Relaxed surfaces of FeMgSi2N4 (P21)

Miller indices refer to the conventional cell with roughly a = 6.4 Å, b = 5.0 Å, c = 5.2 Å, beta = 90.2°. A slab's termination, or an adsorbate's site, needn't be the most stable one. Unless it was free, the lattice is the bulk crystal's, which may come from another functional.

A (10-1) slab (8 Fe, 8 Mg, 32 N and 16 Si atoms, net moment 0.9 μB), relaxed in r2SCAN with the first 24 atoms held:
64
Lattice="4.9842 0 0 0 16.6338 0 0 0 22.8075" pbc="T T F"
N 1.729 4.443 9.989
N 1.729 12.759 9.989
Si 0.001 4.554 10.161
Si 0.001 12.871 10.161
N 4.563 6.241 10.349
N 4.563 14.557 10.349
Mg 2.455 6.292 10.548
Mg 2.455 14.609 10.548
N 2.021 1.339 11.208
Fe 4.934 1.698 11.237
N 2.021 9.656 11.208
Fe 4.934 10.015 11.237
Fe 2.442 3.29 11.571
N 4.513 3.649 11.599
Fe 2.442 11.607 11.571
N 4.513 11.966 11.599
Mg 4.947 7.013 12.259
Mg 4.947 15.33 12.259
N 2.07 7.065 12.459
N 2.07 15.382 12.459
Si 2.493 0.434 12.646
Si 2.493 8.751 12.646
N 4.221 0.546 12.818
N 4.221 8.863 12.818
N 1.904 13.082 7.223
Fe 0.102 13.568 7.335
Fe 2.549 14.839 7.569
N 4.374 15.294 7.573
Mg 0.028 1.992 8.244
Mg 0.017 10.459 8.189
N 2.047 2.042 8.423
N 2.026 10.441 8.407
Si 2.466 12.131 8.536
N 4.216 12.221 8.725
N 4.264 3.84 8.781
Si 2.676 3.441 9.057
Si 4.967 15.735 9.119
N 1.725 15.961 9.121
N 1.742 7.684 9.239
N 4.202 8.983 9.437
Si 0.126 7.591 9.486
Si 2.458 9.235 9.505
N 4.239 0.637 9.587
Si 2.498 0.792 9.559
Si 0.006 12.513 13.249
N 1.747 12.668 13.22
Si 4.95 4.071 13.302
Si 2.618 5.714 13.321
N 1.71 4.322 13.37
N 4.234 5.621 13.568
N 4.217 13.978 13.686
Si 2.475 14.204 13.689
Si 0.184 9.864 13.751
N 1.771 9.465 14.027
N 1.724 1.084 14.083
Si 4.958 1.174 14.272
N 4.518 2.864 14.401
N 4.539 11.263 14.384
Mg 2.509 2.847 14.618
Mg 2.52 11.313 14.564
N 1.882 14.646 15.234
Fe 0.057 15.1 15.239
Fe 2.594 16.371 15.472
N 4.397 0.223 15.585

A (10-1) slab with CO added as an adsorbate (1 C, 8 Fe, 8 Mg, 32 N, 1 O and 16 Si atoms, net moment 1 μB), relaxed in r2SCAN with the first 36 atoms held:
66
Lattice="4.9842 0 0 0 16.6338 0 0 0 22.8075" pbc="T T F"
N 1.904 13.082 5.973
Fe 0.102 13.568 6.085
Fe 2.549 14.839 6.319
N 4.374 15.294 6.323
Mg 0.017 10.459 6.939
Mg 0.028 1.992 6.994
N 2.047 2.042 7.173
N 2.026 10.441 7.157
Si 2.466 12.131 7.286
N 4.264 3.84 7.531
N 4.216 12.221 7.475
Si 2.676 3.441 7.807
Si 4.967 15.735 7.869
N 1.725 15.961 7.871
N 1.742 7.684 7.989
Si 0.126 7.591 8.236
N 4.202 8.983 8.187
N 4.239 0.637 8.337
Si 2.498 0.792 8.309
Si 2.458 9.235 8.255
N 1.729 4.443 8.739
N 1.729 12.759 8.739
Si 0.001 4.554 8.911
Si 0.001 12.871 8.911
N 4.563 6.241 9.099
N 4.563 14.557 9.099
Mg 2.455 6.292 9.298
Mg 2.455 14.609 9.298
N 2.021 1.339 9.958
Fe 4.934 1.698 9.987
N 2.021 9.656 9.958
Fe 4.934 10.015 9.987
Fe 2.442 3.29 10.321
N 4.513 3.649 10.349
Fe 2.442 11.607 10.321
N 4.513 11.966 10.349
Mg 4.945 15.309 11.001
Mg 4.962 6.913 11.179
N 2.028 7.003 11.231
N 2.075 15.353 11.163
Si 2.488 0.39 11.394
N 4.222 0.539 11.447
Si 2.479 8.723 11.398
N 4.191 8.721 11.534
Si 4.975 12.482 12.001
N 1.735 12.647 11.992
Si 4.921 4.016 12.081
N 1.68 4.264 12.143
Si 2.583 5.657 12.093
N 4.186 5.543 12.403
Si 0.144 9.817 12.405
N 4.215 13.959 12.436
Si 2.472 14.188 12.422
N 1.705 1.048 12.779
N 1.727 9.421 12.76
Si 4.949 1.137 12.922
N 4.465 2.785 13.123
N 4.495 11.204 13.085
Mg 2.486 11.245 13.304
Mg 2.456 2.796 13.512
N 1.908 14.692 13.954
Fe 0.083 15.054 13.962
N 4.333 0.117 14.171
Fe 2.552 16.411 14.459
C 2.144 1.216 15.556
O 2.077 2.396 15.621

A (10-1) slab (8 Fe, 8 Mg, 32 N and 16 Si atoms, net moment 1.2 μB), relaxed in r2SCAN with the first 36 atoms held:
64
Lattice="4.9842 0 0 0 16.6338 0 0 0 22.8075" pbc="T T F"
N 1.904 13.082 5.973
Fe 0.102 13.568 6.085
Fe 2.549 14.839 6.319
N 4.374 15.294 6.323
Mg 0.017 10.459 6.939
Mg 0.028 1.992 6.994
N 2.047 2.042 7.173
N 2.026 10.441 7.157
Si 2.466 12.131 7.286
N 4.264 3.84 7.531
N 4.216 12.221 7.475
Si 2.676 3.441 7.807
Si 4.967 15.735 7.869
N 1.725 15.961 7.871
N 1.742 7.684 7.989
Si 0.126 7.591 8.236
N 4.202 8.983 8.187
N 4.239 0.637 8.337
Si 2.498 0.792 8.309
Si 2.458 9.235 8.255
N 1.729 4.443 8.739
N 1.729 12.759 8.739
Si 0.001 4.554 8.911
Si 0.001 12.871 8.911
N 4.563 6.241 9.099
N 4.563 14.557 9.099
Mg 2.455 6.292 9.298
Mg 2.455 14.609 9.298
N 2.021 1.339 9.958
Fe 4.934 1.698 9.987
N 2.021 9.656 9.958
Fe 4.934 10.015 9.987
Fe 2.442 3.29 10.321
N 4.513 3.649 10.349
Fe 2.442 11.607 10.321
N 4.513 11.966 10.349
Mg 4.939 15.315 11.003
Mg 4.963 6.922 11.175
N 2.027 7.008 11.229
N 2.067 15.358 11.163
Si 2.497 0.389 11.39
Si 2.477 8.73 11.4
N 4.228 0.553 11.484
N 4.186 8.72 11.54
Si 4.966 12.481 11.998
N 1.726 12.641 11.973
Si 4.929 4.027 12.067
N 1.686 4.276 12.136
Si 2.591 5.67 12.085
N 4.192 5.549 12.403
Si 0.14 9.826 12.396
N 4.2 13.957 12.425
Si 2.459 14.176 12.418
N 1.717 1.038 12.815
N 1.721 9.426 12.76
Si 4.947 1.13 12.982
N 4.501 2.806 13.144
N 4.486 11.207 13.087
Mg 2.476 11.255 13.305
Mg 2.494 2.8 13.374
N 1.856 14.62 13.958
Fe 0.036 15.061 13.972
Fe 2.57 16.336 14.202
N 4.37 0.181 14.284

A (10-1) slab (8 Fe, 8 Mg, 32 N and 16 Si atoms), relaxed in HSE06+D4 with the first 36 atoms held:
64
Lattice="4.9842 0 0 0 16.6338 0 0 0 22.8075" pbc="T T F"
N 1.904 13.082 5.973
Fe 0.102 13.568 6.085
Fe 2.549 14.839 6.319
N 4.374 15.294 6.323
Mg 0.017 10.459 6.939
Mg 0.028 1.992 6.994
N 2.047 2.042 7.173
N 2.026 10.441 7.157
Si 2.466 12.131 7.286
N 4.264 3.84 7.531
N 4.216 12.221 7.475
Si 2.676 3.441 7.807
Si 4.967 15.735 7.869
N 1.725 15.961 7.871
N 1.742 7.684 7.989
Si 0.126 7.591 8.236
N 4.202 8.983 8.187
N 4.239 0.637 8.337
Si 2.498 0.792 8.309
Si 2.458 9.235 8.255
N 1.729 4.443 8.739
N 1.729 12.759 8.739
Si 0.001 4.554 8.911
Si 0.001 12.871 8.911
N 4.563 6.241 9.099
N 4.563 14.557 9.099
Mg 2.455 6.292 9.298
Mg 2.455 14.609 9.298
N 2.021 1.339 9.958
Fe 4.934 1.698 9.987
N 2.021 9.656 9.958
Fe 4.934 10.015 9.987
Fe 2.442 3.29 10.321
N 4.513 3.649 10.349
Fe 2.442 11.607 10.321
N 4.513 11.966 10.349
Mg 4.934 15.33 10.982
Mg 4.98 6.948 11.162
N 2.048 7.04 11.236
N 2.055 15.367 11.154
Si 2.496 0.385 11.389
Si 2.485 8.759 11.396
N 4.218 0.558 11.482
N 4.214 8.783 11.545
Si 4.974 12.511 11.975
N 1.719 12.65 11.95
Si 4.936 4.036 12.052
N 1.7 4.305 12.104
Si 2.609 5.688 12.073
N 4.208 5.576 12.373
N 4.189 13.955 12.377
Si 2.451 14.194 12.408
Si 0.136 9.806 12.533
N 1.705 1.07 12.78
N 1.739 9.468 12.761
Si 4.941 1.123 12.979
N 4.502 2.827 13.115
N 4.489 11.221 13.085
Mg 2.482 11.357 13.303
Mg 2.511 2.786 13.352
Fe 0.046 15.059 13.946
N 1.897 14.586 13.959
Fe 2.564 16.359 14.187
N 4.395 0.216 14.299

A (10-1) slab with CO added as an adsorbate (1 C, 8 Fe, 8 Mg, 32 N, 1 O and 16 Si atoms), relaxed in HSE06+D4 with the first 36 atoms held:
66
Lattice="4.9842 0 0 0 16.6338 0 0 0 22.8075" pbc="T T F"
N 1.904 13.082 5.973
Fe 0.102 13.568 6.085
Fe 2.549 14.839 6.319
N 4.374 15.294 6.323
Mg 0.017 10.459 6.939
Mg 0.028 1.992 6.994
N 2.047 2.042 7.173
N 2.026 10.441 7.157
Si 2.466 12.131 7.286
N 4.264 3.84 7.531
N 4.216 12.221 7.475
Si 2.676 3.441 7.807
Si 4.967 15.735 7.869
N 1.725 15.961 7.871
N 1.742 7.684 7.989
Si 0.126 7.591 8.236
N 4.202 8.983 8.187
N 4.239 0.637 8.337
Si 2.498 0.792 8.309
Si 2.458 9.235 8.255
N 1.729 4.443 8.739
N 1.729 12.759 8.739
Si 0.001 4.554 8.911
Si 0.001 12.871 8.911
N 4.563 6.241 9.099
N 4.563 14.557 9.099
Mg 2.455 6.292 9.298
Mg 2.455 14.609 9.298
N 2.021 1.339 9.958
Fe 4.934 1.698 9.987
N 2.021 9.656 9.958
Fe 4.934 10.015 9.987
Fe 2.442 3.29 10.321
N 4.513 3.649 10.349
Fe 2.442 11.607 10.321
N 4.513 11.966 10.349
Mg 4.94 15.32 10.977
Mg 4.975 6.933 11.166
N 2.044 7.033 11.234
N 2.059 15.361 11.155
Si 2.488 0.386 11.386
Si 2.484 8.746 11.392
N 4.212 0.536 11.464
N 4.214 8.777 11.541
Si 4.977 12.506 11.98
N 1.722 12.656 11.981
Si 4.926 4.026 12.059
N 1.687 4.298 12.113
Si 2.598 5.677 12.079
N 4.197 5.568 12.377
N 4.196 13.953 12.39
Si 2.459 14.207 12.412
Si 0.137 9.794 12.533
N 1.7 1.068 12.759
N 1.74 9.457 12.758
Si 4.941 1.132 12.93
N 4.473 2.808 13.1
N 4.494 11.212 13.083
Mg 2.489 11.328 13.293
Mg 2.475 2.791 13.447
Fe 0.065 15.047 13.932
N 1.933 14.678 13.952
N 4.373 0.178 14.226
Fe 2.561 16.432 14.413
C 2.114 1.272 15.547
O 2.055 2.433 15.617
